Relaxed structures from a DFT study of the reaction Br* + H* → HBr(g) (recombinative desorption) at neighbouring atoms of two dimers in one row (Si-Br and Ge-H) on otherwise clean Si(001)-2×1

They can include metastable forms and reference structures, such as a clean host or a free molecule. Learned potentials proposed many of the starting structures, and made any amorphous part.

A slab (BrGeH35Si111), relaxed in r2SCAN+rVV10 with the first 64 atoms held:
148
Lattice="15.3748 0 0 0 15.3748 0 0 0 25" pbc="T T F"
H 1.922 0.789 6
H 5.766 0.789 6
H 9.609 0.789 6
H 13.453 0.789 6
H 1.922 3.055 6
H 5.766 3.055 6
H 9.609 3.055 6
H 13.453 3.055 6
H 1.922 4.633 6
H 5.766 4.633 6
H 9.609 4.633 6
H 13.453 4.633 6
H 1.922 6.899 6
H 5.766 6.899 6
H 9.609 6.899 6
H 13.453 6.899 6
H 1.922 8.476 6
H 5.766 8.476 6
H 9.609 8.476 6
H 13.453 8.476 6
H 1.922 10.742 6
H 5.766 10.742 6
H 9.609 10.742 6
H 13.453 10.742 6
H 1.922 12.32 6
H 5.766 12.32 6
H 9.609 12.32 6
H 13.453 12.32 6
H 1.922 14.586 6
H 5.766 14.586 6
H 9.609 14.586 6
H 13.453 14.586 6
Si 1.922 1.922 6.968
Si 5.766 1.922 6.968
Si 9.609 1.922 6.968
Si 13.453 1.922 6.968
Si 1.922 5.766 6.968
Si 5.766 5.766 6.968
Si 9.609 5.766 6.968
Si 13.453 5.766 6.968
Si 1.922 9.609 6.968
Si 5.766 9.609 6.968
Si 9.609 9.609 6.968
Si 13.453 9.609 6.968
Si 1.922 13.453 6.968
Si 5.766 13.453 6.968
Si 9.609 13.453 6.968
Si 13.453 13.453 6.968
Si 0 1.922 8.327
Si 3.844 1.922 8.327
Si 7.687 1.922 8.327
Si 11.531 1.922 8.327
Si 0 5.766 8.327
Si 3.844 5.766 8.327
Si 7.687 5.766 8.327
Si 11.531 5.766 8.327
Si 0 9.609 8.327
Si 3.844 9.609 8.327
Si 7.687 9.609 8.327
Si 11.531 9.609 8.327
Si 0 13.453 8.327
Si 3.844 13.453 8.327
Si 7.687 13.453 8.327
Si 11.531 13.453 8.327
Si 3.904 0.003 9.678
Si 7.675 0.001 9.688
Si 11.588 -0.001 9.688
Si 15.354 0.001 9.687
Si 3.864 3.843 9.686
Si 7.63 3.845 9.688
Si 11.546 3.842 9.686
Si 15.315 3.842 9.679
Si 3.902 7.686 9.678
Si 7.663 7.688 9.682
Si 11.585 7.688 9.684
Si 15.356 7.687 9.685
Si 3.862 11.532 9.684
Si 7.635 11.529 9.685
Si 11.555 11.531 9.682
Si 15.315 11.532 9.679
Si 1.951 0.001 10.939
Si 1.893 3.844 10.939
Si 1.951 7.687 10.941
Si 9.626 7.696 10.942
Si 1.893 11.531 10.94
Si 9.594 11.522 10.945
Si 9.584 3.847 10.956
Si 9.637 15.37 10.959
Si 5.79 0.01 11.133
Si 5.74 3.846 11.145
Si 13.429 3.834 11.133
Si 5.784 7.68 11.134
Si 13.476 7.688 11.136
Si 5.742 11.531 11.136
Si 13.433 11.536 11.137
Si 13.477 15.372 11.147
Si 1.924 1.923 12.266
Si 9.611 1.922 12.29
Si 1.922 5.765 12.268
Si 9.581 5.779 12.262
Si 1.923 9.609 12.268
Si 9.615 9.607 12.27
Si 9.639 13.439 12.267
Si 1.921 13.455 12.266
Si 13.469 5.756 12.531
Si 5.751 9.605 12.534
Si 13.46 9.611 12.538
Si 5.75 13.463 12.53
Si 5.767 1.924 12.555
Si 13.454 1.922 12.556
Si 5.767 5.765 12.556
Si 13.444 13.453 12.557
Si 7.79 9.601 13.749
Si 3.737 1.818 13.803
Si 11.433 1.808 13.829
Si 0.11 2.03 13.803
Si 7.788 2.048 13.828
Si 0.108 5.651 13.803
Si 7.805 5.693 13.794
Si 11.43 5.794 13.755
Si 3.737 5.877 13.804
Si 3.736 9.499 13.805
Si 11.425 9.607 13.773
Si 0.106 9.717 13.798
Si 0.104 13.346 13.799
Si 7.788 13.437 13.751
Si 11.409 13.506 13.804
Si 3.735 13.566 13.802
Si 8.719 0.044 14.543
Si 2.851 3.848 14.538
Si 0.987 7.686 14.532
Si 2.859 11.532 14.536
Si 0.994 15.373 14.534
Si 10.497 3.811 14.55
Si 8.377 7.665 14.942
Si 10.786 7.691 14.996
Ge 8.434 11.52 15.04
Si 10.876 11.542 14.996
Si 10.931 15.347 15.246
Si 3.217 0.003 15.264
Si 0.627 3.84 15.269
Si 8.285 3.873 15.259
Si 3.208 7.687 15.265
Si 0.634 11.532 15.254
H 11.301 7.666 16.394
H 11.403 11.52 16.391
H 7.847 11.542 16.455
Br 7.526 7.718 17.023

A slab (BrGeH33Si111), relaxed in r2SCAN+rVV10 with the first 64 atoms held:
146
Lattice="15.3748 0 0 0 15.3748 0 0 0 25" pbc="T T F"
H 1.922 0.789 6
H 5.766 0.789 6
H 9.609 0.789 6
H 13.453 0.789 6
H 1.922 3.055 6
H 5.766 3.055 6
H 9.609 3.055 6
H 13.453 3.055 6
H 1.922 4.633 6
H 5.766 4.633 6
H 9.609 4.633 6
H 13.453 4.633 6
H 1.922 6.899 6
H 5.766 6.899 6
H 9.609 6.899 6
H 13.453 6.899 6
H 1.922 8.476 6
H 5.766 8.476 6
H 9.609 8.476 6
H 13.453 8.476 6
H 1.922 10.742 6
H 5.766 10.742 6
H 9.609 10.742 6
H 13.453 10.742 6
H 1.922 12.32 6
H 5.766 12.32 6
H 9.609 12.32 6
H 13.453 12.32 6
H 1.922 14.586 6
H 5.766 14.586 6
H 9.609 14.586 6
H 13.453 14.586 6
Si 1.922 1.922 6.968
Si 5.766 1.922 6.968
Si 9.609 1.922 6.968
Si 13.453 1.922 6.968
Si 1.922 5.766 6.968
Si 5.766 5.766 6.968
Si 9.609 5.766 6.968
Si 13.453 5.766 6.968
Si 1.922 9.609 6.968
Si 5.766 9.609 6.968
Si 9.609 9.609 6.968
Si 13.453 9.609 6.968
Si 1.922 13.453 6.968
Si 5.766 13.453 6.968
Si 9.609 13.453 6.968
Si 13.453 13.453 6.968
Si 0 1.922 8.327
Si 3.844 1.922 8.327
Si 7.687 1.922 8.327
Si 11.531 1.922 8.327
Si 0 5.766 8.327
Si 3.844 5.766 8.327
Si 7.687 5.766 8.327
Si 11.531 5.766 8.327
Si 0 9.609 8.327
Si 3.844 9.609 8.327
Si 7.687 9.609 8.327
Si 11.531 9.609 8.327
Si 0 13.453 8.327
Si 3.844 13.453 8.327
Si 7.687 13.453 8.327
Si 11.531 13.453 8.327
Si 3.901 0.003 9.677
Si 7.671 0.001 9.686
Si 11.586 -0.001 9.688
Si 15.354 0.001 9.686
Si 3.862 3.843 9.685
Si 7.626 3.846 9.685
Si 11.545 3.843 9.686
Si 15.316 3.842 9.678
Si 3.903 7.685 9.677
Si 7.667 7.688 9.685
Si 11.584 7.689 9.686
Si 15.358 7.687 9.684
Si 3.863 11.532 9.683
Si 7.639 11.528 9.689
Si 11.554 11.53 9.684
Si 15.317 11.532 9.678
Si 1.95 0.001 10.939
Si 1.892 3.843 10.94
Si 1.952 7.685 10.941
Si 1.895 11.531 10.94
Si 9.58 3.845 10.951
Si 9.63 7.692 10.954
Si 9.598 11.517 10.956
Si 9.632 15.367 10.957
Si 5.786 0.012 11.13
Si 13.477 0.001 11.144
Si 5.737 3.846 11.143
Si 13.43 3.835 11.13
Si 5.783 7.68 11.133
Si 13.478 7.688 11.135
Si 5.743 11.532 11.136
Si 13.435 11.539 11.135
Si 1.921 1.922 12.268
Si 9.603 1.92 12.282
Si 1.926 5.764 12.268
Si 9.577 5.771 12.27
Si 1.926 9.609 12.266
Si 9.61 9.601 12.292
Si 9.635 13.437 12.271
Si 1.92 13.454 12.265
Si 13.476 5.757 12.528
Si 5.748 9.605 12.532
Si 13.474 9.613 12.533
Si 5.747 13.466 12.528
Si 5.764 1.925 12.553
Si 13.453 1.925 12.552
Si 5.766 5.764 12.553
Si 13.451 13.456 12.552
Si 3.735 1.818 13.804
Si 11.426 1.822 13.812
Si 0.107 2.031 13.805
Si 7.784 2.053 13.823
Si 0.113 5.653 13.804
Si 7.798 5.69 13.796
Si 11.444 5.792 13.757
Si 3.74 5.874 13.806
Si 3.736 9.499 13.804
Si 7.776 9.599 13.76
Si 11.454 9.614 13.779
Si 0.114 9.72 13.8
Si 0.106 13.347 13.799
Si 7.781 13.445 13.75
Si 11.421 13.525 13.798
Si 3.733 13.568 13.801
Si 0.99 0.001 14.538
Si 8.715 0.051 14.538
Si 2.852 3.847 14.541
Si 10.489 3.822 14.544
Si 0.991 7.688 14.532
Si 2.857 11.533 14.532
Si 8.367 7.661 14.941
Si 10.768 7.692 14.937
Si 10.858 11.555 14.935
Ge 8.424 11.524 15.037
Si 10.928 15.366 15.234
Si 3.214 0.004 15.265
Si 0.627 3.842 15.268
Si 8.275 3.874 15.264
Si 3.212 7.687 15.264
Si 0.634 11.535 15.258
H 7.858 11.552 16.459
Br 7.544 7.704 17.032
